Computed properties of RbYRuH6 (F-43m)

This crystal was derived from KYRuH6 (F-43m; itself a constructed crystal) by replacing K by Rb.

Structure relaxed by r2SCAN in our DFT code. Relaxed separately: the hybrid HSE06 (our DFT code) and PBEsol (VASP).

Computing times, on virtual CPUs of a shared AMD EPYC server
Method | k-points | One run
r2SCAN (our DFT code) | 7×7×7 | 23 s on 1 CPU
PBEsol (VASP) | 7×7×7 | not given
revTPSS (VASP) | 7×7×7 | not given
HSE06 (our DFT code) | 3×3×3 | 29 s on 1 CPU
PBE0 (VASP) | 3×3×3 | not given
RPA@r2SCAN (VASP) | n/a | not given
One run is the wall time to compute the 9-atom cell from scratch, at fixed geometry with those k-points, plus any analysis of its bands, orbitals and charges, which differs between methods. Semilocal runs correct the energies, forces and stresses of HSE06 (our DFT code) and PBE0 (VASP) for a coarse k-mesh, and a single run's time leaves them out. The RPA's time for a cell covers about twenty starts of its program, on the primitive cell and several k-meshes, which count as one run.

A machine-learned potential finds that this structure, once disturbed, distorts and gains at least 92 meV per atom. The HSE06 k-mesh is coarse, which can put its gap about 0.05 eV off.

Property | r2SCAN | HSE06 | PBEsol
Band gap (eV) | 2.42 | 3.44 | 2.01
Formation energy (eV/atom) | −0.397 | −0.417 | −0.356
Volume per atom (Å³) | 11.58 | 11.48 | 11.24
Mean static permittivity | 45.4 | n/a | 36.4
Harmonic-mean electron mass (m_e) | 0.881 | 0.932 | 0.802
Mean electronic permittivity | 4.86 | n/a | 5.49

In r2SCAN the gap is indirect; the valence edge is mainly Ru d; the conduction edge is mainly Ru d and Y d. N12 in the program VASP disagrees on the formation energy, giving −0.159 eV/atom.

At 0 K, r2SCAN finds no imaginary vibration at the zone centre, though PBEsol finds it unstable against strain. The RPA's numerical error is about 5 meV per atom in a crystal with a clear gap and 15 in one without, or at times three times that, so it doesn't resolve smaller differences. In RPA@r2SCAN (VASP), at the r2SCAN geometry, this crystal's formation energy from the elements is −0.325 eV/atom.

data_RbYRuH6
_symmetry_space_group_name_H-M 'F-43m'
_symmetry_Int_Tables_number 216
_cell_length_a 7.469
_cell_length_b 7.469
_cell_length_c 7.469
_cell_angle_alpha 90
_cell_angle_beta 90
_cell_angle_gamma 90
loop_
_atom_site_label
_atom_site_fract_x
_atom_site_fract_y
_atom_site_fract_z
H1 0.0204 0.25 0.25
Rb1 0 0 0
Y1 0 0 0.5
Ru1 0.25 0.25 0.25